Relaxed structures from a DFT study of these cases:
- a 2-atom Rh cluster on Ru(0001)
- a single Rh adatom on Ru(0001)
- a 3-atom Rh cluster on Ru(0001)
- a 4-atom Rh cluster on Ru(0001)
- a 5-atom Rh cluster on Ru(0001)
- a 6-atom Rh cluster on Ru(0001)

They can include metastable forms and reference structures, such as a clean host or a free molecule. Learned potentials proposed many of the starting structures, and made any amorphous part.

A slab (RhRu64), relaxed in r2SCAN+rVV10 with the first 32 atoms held:
65
Lattice="10.7864 0 0 5.3932 9.3413 0 0 0 24.9" pbc="T T F"
Ru 0 0 2
Ru 2.697 0 2
Ru 5.393 0 2
Ru 8.09 0 2
Ru 1.348 2.335 2
Ru 4.045 2.335 2
Ru 6.742 2.335 2
Ru 9.438 2.335 2
Ru 2.697 4.671 2
Ru 5.393 4.671 2
Ru 8.09 4.671 2
Ru 10.786 4.671 2
Ru 4.045 7.006 2
Ru 6.742 7.006 2
Ru 9.438 7.006 2
Ru 12.135 7.006 2
Ru 2.697 1.557 4.127
Ru 5.393 1.557 4.127
Ru 8.09 1.557 4.127
Ru 10.786 1.557 4.127
Ru 4.045 3.892 4.127
Ru 6.742 3.892 4.127
Ru 9.438 3.892 4.127
Ru 12.135 3.892 4.127
Ru 5.393 6.228 4.127
Ru 8.09 6.228 4.127
Ru 10.786 6.228 4.127
Ru 13.483 6.228 4.127
Ru 6.742 8.563 4.127
Ru 9.438 8.563 4.127
Ru 12.135 8.563 4.127
Ru 14.831 8.563 4.127
Ru 2.698 0.001 6.246
Ru 5.395 0.002 6.245
Ru 8.092 0.001 6.245
Ru 1.35 2.336 6.246
Ru 4.048 2.336 6.245
Ru 6.742 2.336 6.245
Ru 9.439 2.335 6.245
Ru 2.699 4.672 6.245
Ru 5.395 4.673 6.245
Ru 8.09 4.672 6.245
Ru 9.439 7.008 6.246
Ru 12.137 7.007 6.245
Ru 10.788 4.672 6.251
Ru 4.053 7.011 6.259
Ru 6.737 7.011 6.259
Ru 5.395 9.335 6.259
Ru 10.787 1.545 8.311
Ru 2.688 1.577 8.307
Ru 5.394 1.558 8.299
Ru 8.101 1.576 8.306
Ru 4.025 3.893 8.306
Ru 6.763 3.893 8.306
Ru 5.396 6.217 8.31
Ru 8.08 6.234 8.311
Ru 13.495 6.235 8.31
Ru 9.451 8.546 8.307
Ru 12.125 8.546 8.306
Ru 6.753 8.57 8.31
Ru 14.823 8.571 8.31
Ru 9.318 3.823 8.354
Ru 12.257 3.824 8.356
Ru 10.789 6.368 8.356
Rh 10.787 4.671 10.098

A slab (RhRu64), relaxed in RPBE with the first 32 atoms held:
65
Lattice="10.9376 0 0 5.4688 9.4723 0 0 0 25.2491" pbc="T T F"
Ru 0 0 2.028
Ru 2.735 0 2.028
Ru 5.469 0 2.028
Ru 8.203 0 2.028
Ru 1.367 2.368 2.028
Ru 4.102 2.368 2.028
Ru 6.837 2.368 2.028
Ru 9.57 2.368 2.028
Ru 2.735 4.737 2.028
Ru 5.469 4.737 2.028
Ru 8.203 4.737 2.028
Ru 10.937 4.737 2.028
Ru 4.102 7.104 2.028
Ru 6.836 7.104 2.028
Ru 9.57 7.104 2.028
Ru 12.305 7.104 2.028
Ru 2.735 1.579 4.185
Ru 5.469 1.579 4.185
Ru 8.203 1.579 4.185
Ru 10.937 1.579 4.185
Ru 4.102 3.947 4.185
Ru 6.836 3.947 4.185
Ru 9.57 3.947 4.185
Ru 12.305 3.947 4.185
Ru 5.469 6.315 4.185
Ru 8.203 6.315 4.185
Ru 10.937 6.315 4.185
Ru 13.672 6.315 4.185
Ru 6.837 8.683 4.185
Ru 9.57 8.683 4.185
Ru 12.305 8.683 4.185
Ru 15.039 8.683 4.185
Ru 2.733 -0.001 6.333
Ru 5.468 0.001 6.331
Ru 8.203 -0.001 6.333
Ru 1.367 2.368 6.332
Ru 4.102 2.367 6.332
Ru 6.835 2.367 6.331
Ru 9.569 2.368 6.333
Ru 2.734 4.736 6.332
Ru 5.468 4.737 6.332
Ru 8.202 4.736 6.333
Ru 10.937 4.736 6.333
Ru 4.107 7.108 6.346
Ru 6.829 7.107 6.346
Ru 9.57 7.105 6.333
Ru 12.304 7.105 6.333
Ru 5.468 9.465 6.346
Ru 2.724 1.599 8.418
Ru 5.468 1.579 8.41
Ru 8.213 1.599 8.418
Ru 10.937 1.563 8.423
Ru 4.078 3.945 8.418
Ru 6.859 3.946 8.418
Ru 5.468 6.302 8.422
Ru 8.19 6.322 8.424
Ru 13.684 6.322 8.424
Ru 6.846 8.689 8.422
Ru 9.583 8.664 8.418
Ru 12.291 8.664 8.418
Ru 15.028 8.689 8.422
Ru 9.454 3.88 8.471
Ru 12.421 3.879 8.471
Ru 10.937 6.449 8.471
Rh 10.938 4.736 10.261

A slab (RhRu64), relaxed in PBEsol with the first 32 atoms held:
65
Lattice="10.7644 0 0 5.3822 9.3222 0 0 0 24.8492" pbc="T T F"
Ru 0 0 1.996
Ru 2.692 0 1.996
Ru 5.382 0 1.996
Ru 8.073 0 1.996
Ru 1.345 2.33 1.996
Ru 4.037 2.33 1.996
Ru 6.728 2.33 1.996
Ru 9.419 2.33 1.996
Ru 2.692 4.662 1.996
Ru 5.382 4.662 1.996
Ru 8.073 4.662 1.996
Ru 10.764 4.662 1.996
Ru 4.037 6.992 1.996
Ru 6.728 6.992 1.996
Ru 9.419 6.992 1.996
Ru 12.11 6.992 1.996
Ru 2.692 1.554 4.119
Ru 5.382 1.554 4.119
Ru 8.073 1.554 4.119
Ru 10.764 1.554 4.119
Ru 4.037 3.884 4.119
Ru 6.728 3.884 4.119
Ru 9.419 3.884 4.119
Ru 12.11 3.884 4.119
Ru 5.382 6.215 4.119
Ru 8.073 6.215 4.119
Ru 10.764 6.215 4.119
Ru 13.456 6.215 4.119
Ru 6.728 8.546 4.119
Ru 9.419 8.546 4.119
Ru 12.11 8.546 4.119
Ru 14.801 8.546 4.119
Ru 2.69 -0.001 6.234
Ru 5.381 0.001 6.232
Ru 8.073 -0.001 6.234
Ru 1.345 2.329 6.233
Ru 4.037 2.329 6.232
Ru 6.726 2.329 6.232
Ru 9.418 2.329 6.233
Ru 2.692 4.661 6.233
Ru 5.381 4.661 6.233
Ru 8.072 4.661 6.233
Ru 10.764 4.661 6.239
Ru 4.041 6.994 6.246
Ru 6.722 6.994 6.246
Ru 9.417 6.992 6.233
Ru 12.11 6.992 6.233
Ru 5.381 9.316 6.246
Ru 10.764 1.542 8.298
Ru 2.682 1.57 8.291
Ru 5.381 1.553 8.284
Ru 8.082 1.57 8.291
Ru 9.301 3.817 8.339
Ru 12.226 3.816 8.338
Ru 4.017 3.883 8.291
Ru 6.746 3.884 8.291
Ru 5.382 6.203 8.294
Ru 8.063 6.22 8.298
Ru 13.464 6.22 8.299
Ru 10.764 6.35 8.339
Ru 9.428 8.53 8.291
Ru 12.099 8.529 8.291
Ru 6.736 8.55 8.294
Ru 14.791 8.551 8.294
Rh 10.764 4.661 10.08

A slab (Rh2Ru64, net moment 0.7 μB), relaxed in r2SCAN+rVV10 with the first 32 atoms held:
66
Lattice="10.7864 0 0 5.3932 9.3413 0 0 0 24.9" pbc="T T F"
Ru 0 0 2
Ru 2.697 0 2
Ru 5.393 0 2
Ru 8.09 0 2
Ru 1.348 2.335 2
Ru 4.045 2.335 2
Ru 6.742 2.335 2
Ru 9.438 2.335 2
Ru 2.697 4.671 2
Ru 5.393 4.671 2
Ru 8.09 4.671 2
Ru 10.786 4.671 2
Ru 4.045 7.006 2
Ru 6.742 7.006 2
Ru 9.438 7.006 2
Ru 12.135 7.006 2
Ru 2.697 1.557 4.127
Ru 5.393 1.557 4.127
Ru 8.09 1.557 4.127
Ru 10.786 1.557 4.127
Ru 4.045 3.892 4.127
Ru 6.742 3.892 4.127
Ru 9.438 3.892 4.127
Ru 12.135 3.892 4.127
Ru 5.393 6.228 4.127
Ru 8.09 6.228 4.127
Ru 10.786 6.228 4.127
Ru 13.483 6.228 4.127
Ru 6.742 8.563 4.127
Ru 9.438 8.563 4.127
Ru 12.135 8.563 4.127
Ru 14.831 8.563 4.127
Ru 2.682 0.006 6.221
Ru 8.093 0.001 6.244
Ru 9.439 2.332 6.244
Ru 10.784 4.664 6.23
Ru 6.728 7.016 6.221
Ru 9.439 7.005 6.239
Ru 12.139 7.012 6.231
Ru 10.782 0.002 6.254
Ru 1.352 2.335 6.252
Ru 4.049 2.331 6.253
Ru 6.745 2.333 6.264
Ru 2.697 4.67 6.253
Ru 5.399 4.669 6.253
Ru 8.095 4.68 6.254
Ru 4.047 7.003 6.252
Ru 10.781 9.333 6.254
Ru 2.712 1.528 8.299
Ru 5.398 1.551 8.321
Ru 8.095 1.554 8.305
Ru 10.786 1.573 8.304
Ru 4.056 3.886 8.305
Ru 6.748 3.891 8.321
Ru 9.477 3.878 8.344
Ru 12.145 3.897 8.306
Ru 5.426 6.228 8.299
Ru 13.484 6.216 8.306
Ru 12.168 8.537 8.344
Ru 6.76 8.552 8.292
Ru 14.817 8.556 8.304
Ru 8.022 6.234 8.367
Ru 10.891 6.166 8.411
Ru 9.398 8.618 8.366
Rh 9.312 5.619 10.305
Rh 10.576 7.81 10.302

A slab (Rh2Ru64, net moment 3.3 μB), relaxed in r2SCAN+rVV10 with the first 32 atoms held:
66
Lattice="10.7864 0 0 5.3932 9.3413 0 0 0 24.9" pbc="T T F"
Ru 0 0 2
Ru 2.697 0 2
Ru 5.393 0 2
Ru 8.09 0 2
Ru 1.348 2.335 2
Ru 4.045 2.335 2
Ru 6.742 2.335 2
Ru 9.438 2.335 2
Ru 2.697 4.671 2
Ru 5.393 4.671 2
Ru 8.09 4.671 2
Ru 10.786 4.671 2
Ru 4.045 7.006 2
Ru 6.742 7.006 2
Ru 9.438 7.006 2
Ru 12.135 7.006 2
Ru 2.697 1.557 4.127
Ru 5.393 1.557 4.127
Ru 8.09 1.557 4.127
Ru 10.786 1.557 4.127
Ru 4.045 3.892 4.127
Ru 6.742 3.892 4.127
Ru 9.438 3.892 4.127
Ru 12.135 3.892 4.127
Ru 5.393 6.228 4.127
Ru 8.09 6.228 4.127
Ru 10.786 6.228 4.127
Ru 13.483 6.228 4.127
Ru 6.742 8.563 4.127
Ru 9.438 8.563 4.127
Ru 12.135 8.563 4.127
Ru 14.831 8.563 4.127
Ru 2.697 0.001 6.246
Ru 5.394 0.001 6.246
Ru 1.351 2.335 6.246
Ru 4.045 2.336 6.247
Ru 6.74 2.335 6.247
Ru 9.438 2.336 6.25
Ru 8.089 4.673 6.246
Ru 10.787 4.673 6.246
Ru 6.742 7.006 6.247
Ru 9.439 7.006 6.246
Ru 12.135 7.006 6.247
Ru 5.395 9.34 6.246
Ru 13.482 9.34 6.247
Ru 2.703 4.674 6.261
Ru 5.388 4.674 6.261
Ru 4.045 7 6.261
Ru 7.982 1.495 8.344
Ru 10.896 1.494 8.344
Ru 2.689 1.558 8.308
Ru 5.402 1.558 8.308
Ru 4.046 3.885 8.31
Ru 6.729 3.9 8.312
Ru 12.147 3.9 8.312
Ru 9.438 4.019 8.343
Ru 5.399 6.231 8.311
Ru 8.095 6.221 8.308
Ru 10.783 6.221 8.308
Ru 13.477 6.231 8.311
Ru 14.831 8.549 8.312
Ru 6.738 8.571 8.307
Ru 9.438 8.563 8.3
Ru 12.14 8.57 8.308
Rh 9.444 2.339 10.1
Rh 9.479 2.347 12.445

A slab (Rh2Ru64), relaxed in r2SCAN+rVV10 with the first 32 atoms held:
66
Lattice="10.7864 0 0 5.3932 9.3413 0 0 0 24.9" pbc="T T F"
Ru 0 0 2
Ru 2.697 0 2
Ru 5.393 0 2
Ru 8.09 0 2
Ru 1.348 2.335 2
Ru 4.045 2.335 2
Ru 6.742 2.335 2
Ru 9.438 2.335 2
Ru 2.697 4.671 2
Ru 5.393 4.671 2
Ru 8.09 4.671 2
Ru 10.786 4.671 2
Ru 4.045 7.006 2
Ru 6.742 7.006 2
Ru 9.438 7.006 2
Ru 12.135 7.006 2
Ru 2.697 1.557 4.127
Ru 5.393 1.557 4.127
Ru 8.09 1.557 4.127
Ru 10.786 1.557 4.127
Ru 4.045 3.892 4.127
Ru 6.742 3.892 4.127
Ru 9.438 3.892 4.127
Ru 12.135 3.892 4.127
Ru 5.393 6.228 4.127
Ru 8.09 6.228 4.127
Ru 10.786 6.228 4.127
Ru 13.483 6.228 4.127
Ru 6.742 8.563 4.127
Ru 9.438 8.563 4.127
Ru 12.135 8.563 4.127
Ru 14.831 8.563 4.127
Ru 2.704 0.003 6.248
Ru 8.082 0.004 6.249
Ru 10.786 0.006 6.241
Ru 9.438 2.339 6.243
Ru 12.135 2.339 6.243
Ru 5.393 4.659 6.23
Ru 8.091 4.672 6.237
Ru 10.786 4.67 6.245
Ru 13.481 4.672 6.238
Ru 6.745 7.007 6.248
Ru 14.828 7.008 6.248
Ru 5.393 0.004 6.264
Ru 4.045 2.33 6.251
Ru 6.741 2.33 6.251
Ru 9.431 7.008 6.254
Ru 12.142 7.008 6.253
Ru 10.788 1.54 8.305
Ru 2.684 1.553 8.304
Ru 5.394 1.573 8.309
Ru 8.103 1.552 8.304
Ru 4.055 3.89 8.3
Ru 6.731 3.89 8.3
Ru 9.423 3.922 8.297
Ru 12.149 3.921 8.297
Ru 5.393 6.144 8.332
Ru 8.134 6.193 8.35
Ru 10.787 6.224 8.308
Ru 13.439 6.194 8.35
Ru 9.441 8.553 8.321
Ru 12.132 8.553 8.321
Ru 6.753 8.694 8.368
Ru 14.819 8.694 8.367
Rh 6.692 7.133 10.212
Rh 14.882 7.131 10.213

A slab (Rh2Ru64, net moment 0.6 μB), relaxed in r2SCAN+rVV10 with the first 32 atoms held:
66
Lattice="10.7864 0 0 5.3932 9.3413 0 0 0 24.9" pbc="T T F"
Ru 0 0 2
Ru 2.697 0 2
Ru 5.393 0 2
Ru 8.09 0 2
Ru 1.348 2.335 2
Ru 4.045 2.335 2
Ru 6.742 2.335 2
Ru 9.438 2.335 2
Ru 2.697 4.671 2
Ru 5.393 4.671 2
Ru 8.09 4.671 2
Ru 10.786 4.671 2
Ru 4.045 7.006 2
Ru 6.742 7.006 2
Ru 9.438 7.006 2
Ru 12.135 7.006 2
Ru 2.697 1.557 4.127
Ru 5.393 1.557 4.127
Ru 8.09 1.557 4.127
Ru 10.786 1.557 4.127
Ru 4.045 3.892 4.127
Ru 6.742 3.892 4.127
Ru 9.438 3.892 4.127
Ru 12.135 3.892 4.127
Ru 5.393 6.228 4.127
Ru 8.09 6.228 4.127
Ru 10.786 6.228 4.127
Ru 13.483 6.228 4.127
Ru 6.742 8.563 4.127
Ru 9.438 8.563 4.127
Ru 12.135 8.563 4.127
Ru 14.831 8.563 4.127
Ru 2.7 0.004 6.242
Ru 8.086 0.003 6.242
Ru 10.786 0.003 6.244
Ru 5.393 4.633 6.226
Ru 2.699 4.668 6.249
Ru 8.087 4.668 6.249
Ru 10.786 4.671 6.248
Ru 6.755 7.02 6.218
Ru 14.817 7.02 6.218
Ru 1.348 2.335 6.253
Ru 4.043 2.342 6.256
Ru 6.742 2.342 6.256
Ru 9.437 2.335 6.254
Ru 9.442 7.01 6.26
Ru 12.13 7.011 6.26
Ru 10.786 9.335 6.263
Ru 5.393 6.334 8.243
Ru 5.393 1.547 8.321
Ru 2.708 1.576 8.309
Ru 8.079 1.577 8.309
Ru 10.786 1.567 8.312
Ru 9.427 3.887 8.309
Ru 12.146 3.886 8.309
Ru 8.094 6.232 8.31
Ru 10.787 6.222 8.308
Ru 13.478 6.233 8.31
Ru 9.436 8.57 8.312
Ru 12.136 8.569 8.312
Ru 3.95 3.848 8.376
Ru 6.837 3.848 8.377
Ru 6.72 8.528 8.355
Ru 14.853 8.527 8.355
Rh 5.394 4.79 10.153
Rh 5.394 7.499 10.361

A slab (Rh2Ru64, net moment 0.7 μB), relaxed in r2SCAN+rVV10 with the first 32 atoms held:
66
Lattice="10.7864 0 0 5.3932 9.3413 0 0 0 24.9" pbc="T T F"
Ru 0 0 2
Ru 2.697 0 2
Ru 5.393 0 2
Ru 8.09 0 2
Ru 1.348 2.335 2
Ru 4.045 2.335 2
Ru 6.742 2.335 2
Ru 9.438 2.335 2
Ru 2.697 4.671 2
Ru 5.393 4.671 2
Ru 8.09 4.671 2
Ru 10.786 4.671 2
Ru 4.045 7.006 2
Ru 6.742 7.006 2
Ru 9.438 7.006 2
Ru 12.135 7.006 2
Ru 2.697 1.557 4.127
Ru 5.393 1.557 4.127
Ru 8.09 1.557 4.127
Ru 10.786 1.557 4.127
Ru 4.045 3.892 4.127
Ru 6.742 3.892 4.127
Ru 9.438 3.892 4.127
Ru 12.135 3.892 4.127
Ru 5.393 6.228 4.127
Ru 8.09 6.228 4.127
Ru 10.786 6.228 4.127
Ru 13.483 6.228 4.127
Ru 6.742 8.563 4.127
Ru 9.438 8.563 4.127
Ru 12.135 8.563 4.127
Ru 14.831 8.563 4.127
Ru 6.739 2.329 6.23
Ru 5.394 4.67 6.238
Ru 8.095 4.677 6.23
Ru 13.47 4.681 6.22
Ru 9.442 7.007 6.244
Ru 14.817 7.013 6.221
Ru 10.788 9.339 6.244
Ru 8.093 0 6.253
Ru 1.354 2.334 6.253
Ru 4.05 2.344 6.254
Ru 9.439 2.335 6.253
Ru 10.788 4.668 6.252
Ru 6.736 6.998 6.254
Ru 12.131 7.008 6.254
Ru 5.398 9.338 6.253
Ru 8.093 9.34 6.264
Ru 5.433 1.542 8.343
Ru 2.704 1.556 8.321
Ru 8.1 1.563 8.306
Ru 10.798 1.551 8.305
Ru 9.439 3.882 8.306
Ru 12.168 3.894 8.299
Ru 8.123 6.202 8.343
Ru 10.773 6.221 8.304
Ru 13.501 6.218 8.292
Ru 14.848 8.534 8.299
Ru 6.746 8.557 8.321
Ru 9.444 8.561 8.304
Ru 12.134 8.579 8.304
Ru 6.845 3.834 8.409
Ru 3.978 3.899 8.366
Ru 5.355 6.282 8.367
Rh 5.269 3.285 10.303
Rh 6.534 5.476 10.305

A slab (Rh2Ru64), relaxed in RPBE with the first 32 atoms held:
66
Lattice="10.9376 0 0 5.4688 9.4723 0 0 0 25.2491" pbc="T T F"
Ru 0 0 2.028
Ru 2.735 0 2.028
Ru 5.469 0 2.028
Ru 8.203 0 2.028
Ru 1.367 2.368 2.028
Ru 4.102 2.368 2.028
Ru 6.837 2.368 2.028
Ru 9.57 2.368 2.028
Ru 2.735 4.737 2.028
Ru 5.469 4.737 2.028
Ru 8.203 4.737 2.028
Ru 10.937 4.737 2.028
Ru 4.102 7.104 2.028
Ru 6.836 7.104 2.028
Ru 9.57 7.104 2.028
Ru 12.305 7.104 2.028
Ru 2.735 1.579 4.185
Ru 5.469 1.579 4.185
Ru 8.203 1.579 4.185
Ru 10.937 1.579 4.185
Ru 4.102 3.947 4.185
Ru 6.836 3.947 4.185
Ru 9.57 3.947 4.185
Ru 12.305 3.947 4.185
Ru 5.469 6.315 4.185
Ru 8.203 6.315 4.185
Ru 10.937 6.315 4.185
Ru 13.672 6.315 4.185
Ru 6.837 8.683 4.185
Ru 9.57 8.683 4.185
Ru 12.305 8.683 4.185
Ru 15.039 8.683 4.185
Ru 2.742 0.003 6.336
Ru 8.196 0.004 6.336
Ru 10.938 0.006 6.328
Ru 4.102 2.363 6.338
Ru 6.836 2.363 6.338
Ru 9.57 2.372 6.33
Ru 12.305 2.372 6.33
Ru 5.469 4.727 6.319
Ru 8.205 4.737 6.324
Ru 10.938 4.736 6.331
Ru 13.67 4.737 6.324
Ru 6.838 7.105 6.335
Ru 9.563 7.106 6.34
Ru 12.312 7.106 6.34
Ru 15.037 7.105 6.335
Ru 5.469 0.005 6.351
Ru 2.72 1.574 8.415
Ru 5.469 1.597 8.42
Ru 8.217 1.574 8.415
Ru 10.938 1.561 8.415
Ru 4.112 3.944 8.412
Ru 6.826 3.944 8.412
Ru 9.555 3.977 8.408
Ru 12.32 3.976 8.408
Ru 10.938 6.311 8.419
Ru 9.575 8.673 8.433
Ru 12.301 8.674 8.433
Ru 5.469 6.234 8.455
Ru 8.247 6.282 8.46
Ru 13.629 6.283 8.46
Ru 6.849 8.813 8.483
Ru 15.026 8.813 8.483
Rh 6.794 7.235 10.37
Rh 15.081 7.234 10.37

A slab (Rh2Ru64), relaxed in PBEsol with the first 32 atoms held:
66
Lattice="10.7644 0 0 5.3822 9.3222 0 0 0 24.8492" pbc="T T F"
Ru 0 0 1.996
Ru 2.692 0 1.996
Ru 5.382 0 1.996
Ru 8.073 0 1.996
Ru 1.345 2.33 1.996
Ru 4.037 2.33 1.996
Ru 6.728 2.33 1.996
Ru 9.419 2.33 1.996
Ru 2.692 4.662 1.996
Ru 5.382 4.662 1.996
Ru 8.073 4.662 1.996
Ru 10.764 4.662 1.996
Ru 4.037 6.992 1.996
Ru 6.728 6.992 1.996
Ru 9.419 6.992 1.996
Ru 12.11 6.992 1.996
Ru 2.692 1.554 4.119
Ru 5.382 1.554 4.119
Ru 8.073 1.554 4.119
Ru 10.764 1.554 4.119
Ru 4.037 3.884 4.119
Ru 6.728 3.884 4.119
Ru 9.419 3.884 4.119
Ru 12.11 3.884 4.119
Ru 5.382 6.215 4.119
Ru 8.073 6.215 4.119
Ru 10.764 6.215 4.119
Ru 13.456 6.215 4.119
Ru 6.728 8.546 4.119
Ru 9.419 8.546 4.119
Ru 12.11 8.546 4.119
Ru 14.801 8.546 4.119
Ru 2.699 0.003 6.236
Ru 8.066 0.003 6.236
Ru 10.764 0.007 6.229
Ru 4.036 2.326 6.239
Ru 6.728 2.326 6.239
Ru 9.419 2.335 6.231
Ru 12.11 2.335 6.231
Ru 5.382 4.65 6.218
Ru 8.075 4.662 6.226
Ru 10.764 4.661 6.232
Ru 13.454 4.662 6.226
Ru 6.73 6.993 6.237
Ru 9.412 6.994 6.242
Ru 12.117 6.994 6.241
Ru 14.799 6.993 6.237
Ru 5.382 0.004 6.251
Ru 10.765 1.541 8.289
Ru 2.679 1.55 8.288
Ru 5.383 1.57 8.292
Ru 8.085 1.55 8.288
Ru 4.046 3.881 8.287
Ru 6.718 3.881 8.287
Ru 9.405 3.911 8.283
Ru 12.124 3.91 8.283
Ru 5.382 6.131 8.318
Ru 8.116 6.183 8.332
Ru 10.765 6.211 8.293
Ru 13.413 6.183 8.332
Ru 9.421 8.536 8.307
Ru 12.107 8.536 8.307
Ru 6.74 8.671 8.35
Ru 14.789 8.671 8.351
Rh 6.673 7.115 10.193
Rh 14.856 7.114 10.193

A slab (Rh2Ru64, net moment 1.5 μB), relaxed in RPBE with the first 32 atoms held:
66
Lattice="10.9376 0 0 5.4688 9.4723 0 0 0 25.2491" pbc="T T F"
Ru 0 0 2.028
Ru 2.735 0 2.028
Ru 5.469 0 2.028
Ru 8.203 0 2.028
Ru 1.367 2.368 2.028
Ru 4.102 2.368 2.028
Ru 6.837 2.368 2.028
Ru 9.57 2.368 2.028
Ru 2.735 4.737 2.028
Ru 5.469 4.737 2.028
Ru 8.203 4.737 2.028
Ru 10.937 4.737 2.028
Ru 4.102 7.104 2.028
Ru 6.836 7.104 2.028
Ru 9.57 7.104 2.028
Ru 12.305 7.104 2.028
Ru 2.735 1.579 4.185
Ru 5.469 1.579 4.185
Ru 8.203 1.579 4.185
Ru 10.937 1.579 4.185
Ru 4.102 3.947 4.185
Ru 6.836 3.947 4.185
Ru 9.57 3.947 4.185
Ru 12.305 3.947 4.185
Ru 5.469 6.315 4.185
Ru 8.203 6.315 4.185
Ru 10.937 6.315 4.185
Ru 13.672 6.315 4.185
Ru 6.837 8.683 4.185
Ru 9.57 8.683 4.185
Ru 12.305 8.683 4.185
Ru 15.039 8.683 4.185
Ru 0.001 0 6.334
Ru 2.734 0.001 6.332
Ru 5.47 0.001 6.332
Ru 8.203 0 6.334
Ru 1.368 2.367 6.334
Ru 4.102 2.369 6.333
Ru 6.836 2.367 6.334
Ru 9.57 2.368 6.332
Ru 2.741 4.74 6.347
Ru 5.462 4.74 6.347
Ru 8.204 4.737 6.334
Ru 10.937 4.737 6.333
Ru 4.102 7.097 6.348
Ru 6.836 7.104 6.333
Ru 9.57 7.104 6.332
Ru 12.305 7.104 6.333
Ru 2.725 1.578 8.419
Ru 5.479 1.578 8.419
Ru 4.102 3.939 8.421
Ru 6.822 3.955 8.424
Ru 12.319 3.955 8.423
Ru 5.476 6.319 8.421
Ru 8.209 6.307 8.419
Ru 10.932 6.307 8.419
Ru 13.665 6.319 8.421
Ru 6.832 8.692 8.419
Ru 9.57 8.683 8.411
Ru 12.309 8.692 8.418
Ru 15.039 8.667 8.424
Ru 8.097 1.517 8.464
Ru 11.044 1.517 8.464
Ru 9.57 4.07 8.464
Rh 9.573 2.369 10.274
Rh 9.589 2.373 12.566

A slab (Rh2Ru64), relaxed in PBEsol with the first 32 atoms held:
66
Lattice="10.7644 0 0 5.3822 9.3222 0 0 0 24.8492" pbc="T T F"
Ru 0 0 1.996
Ru 2.692 0 1.996
Ru 5.382 0 1.996
Ru 8.073 0 1.996
Ru 1.345 2.33 1.996
Ru 4.037 2.33 1.996
Ru 6.728 2.33 1.996
Ru 9.419 2.33 1.996
Ru 2.692 4.662 1.996
Ru 5.382 4.662 1.996
Ru 8.073 4.662 1.996
Ru 10.764 4.662 1.996
Ru 4.037 6.992 1.996
Ru 6.728 6.992 1.996
Ru 9.419 6.992 1.996
Ru 12.11 6.992 1.996
Ru 2.692 1.554 4.119
Ru 5.382 1.554 4.119
Ru 8.073 1.554 4.119
Ru 10.764 1.554 4.119
Ru 4.037 3.884 4.119
Ru 6.728 3.884 4.119
Ru 9.419 3.884 4.119
Ru 12.11 3.884 4.119
Ru 5.382 6.215 4.119
Ru 8.073 6.215 4.119
Ru 10.764 6.215 4.119
Ru 13.456 6.215 4.119
Ru 6.728 8.546 4.119
Ru 9.419 8.546 4.119
Ru 12.11 8.546 4.119
Ru 14.801 8.546 4.119
Ru 2.693 0.001 6.226
Ru 5.382 0 6.232
Ru 8.071 0.002 6.227
Ru 1.347 2.332 6.235
Ru 4.03 2.332 6.241
Ru 6.735 2.333 6.242
Ru 9.417 2.332 6.237
Ru 2.699 4.664 6.237
Ru 8.066 4.664 6.236
Ru 10.764 4.668 6.229
Ru 4.036 6.988 6.239
Ru 6.729 6.987 6.239
Ru 9.419 6.997 6.231
Ru 12.111 6.996 6.231
Ru 5.382 9.311 6.218
Ru 5.382 4.665 6.251
Ru 2.726 1.526 8.33
Ru 5.389 1.55 8.293
Ru 8.026 1.521 8.334
Ru 10.773 1.47 8.317
Ru 4.04 3.873 8.307
Ru 6.723 3.876 8.307
Ru 5.382 6.231 8.292
Ru 8.088 6.21 8.288
Ru 10.764 6.203 8.288
Ru 13.445 6.209 8.288
Ru 6.717 8.542 8.287
Ru 14.809 8.544 8.286
Ru 9.405 8.571 8.282
Ru 12.123 8.571 8.283
Ru 9.407 4.013 8.351
Ru 12.121 4.008 8.35
Rh 9.473 2.457 10.19
Rh 12.05 2.453 10.202

A slab (Rh3Ru64, net moment 2.7 μB), relaxed in r2SCAN+rVV10 with the first 32 atoms held:
67
Lattice="10.7864 0 0 5.3932 9.3413 0 0 0 24.9" pbc="T T F"
Ru 0 0 2
Ru 2.697 0 2
Ru 5.393 0 2
Ru 8.09 0 2
Ru 1.348 2.335 2
Ru 4.045 2.335 2
Ru 6.742 2.335 2
Ru 9.438 2.335 2
Ru 2.697 4.671 2
Ru 5.393 4.671 2
Ru 8.09 4.671 2
Ru 10.786 4.671 2
Ru 4.045 7.006 2
Ru 6.742 7.006 2
Ru 9.438 7.006 2
Ru 12.135 7.006 2
Ru 2.697 1.557 4.127
Ru 5.393 1.557 4.127
Ru 8.09 1.557 4.127
Ru 10.786 1.557 4.127
Ru 4.045 3.892 4.127
Ru 6.742 3.892 4.127
Ru 9.438 3.892 4.127
Ru 12.135 3.892 4.127
Ru 5.393 6.228 4.127
Ru 8.09 6.228 4.127
Ru 10.786 6.228 4.127
Ru 13.483 6.228 4.127
Ru 6.742 8.563 4.127
Ru 9.438 8.563 4.127
Ru 12.135 8.563 4.127
Ru 14.831 8.563 4.127
Ru 2.708 0.007 6.243
Ru 8.081 0.007 6.244
Ru 10.788 0.008 6.243
Ru 1.35 2.336 6.243
Ru 9.44 2.335 6.244
Ru 2.699 4.673 6.243
Ru 5.394 4.66 6.243
Ru 8.091 4.673 6.243
Ru 10.788 4.672 6.246
Ru 6.749 7.004 6.243
Ru 9.439 7.008 6.244
Ru 12.137 7.007 6.243
Ru 14.827 7.004 6.242
Ru 5.395 0.005 6.256
Ru 4.05 2.335 6.257
Ru 6.74 2.335 6.256
Ru 2.694 1.559 8.31
Ru 5.395 1.558 8.309
Ru 8.095 1.558 8.31
Ru 10.788 1.582 8.331
Ru 4.044 3.896 8.31
Ru 6.745 3.896 8.31
Ru 9.441 3.894 8.3
Ru 12.134 3.895 8.3
Ru 8.112 6.216 8.331
Ru 10.788 6.226 8.3
Ru 13.462 6.215 8.33
Ru 9.438 8.56 8.31
Ru 12.137 8.56 8.31
Ru 5.396 6.15 8.36
Ru 6.811 8.603 8.36
Ru 14.765 8.604 8.36
Rh 4.091 7.032 10.319
Rh 6.698 7.033 10.322
Rh 5.395 9.29 10.322
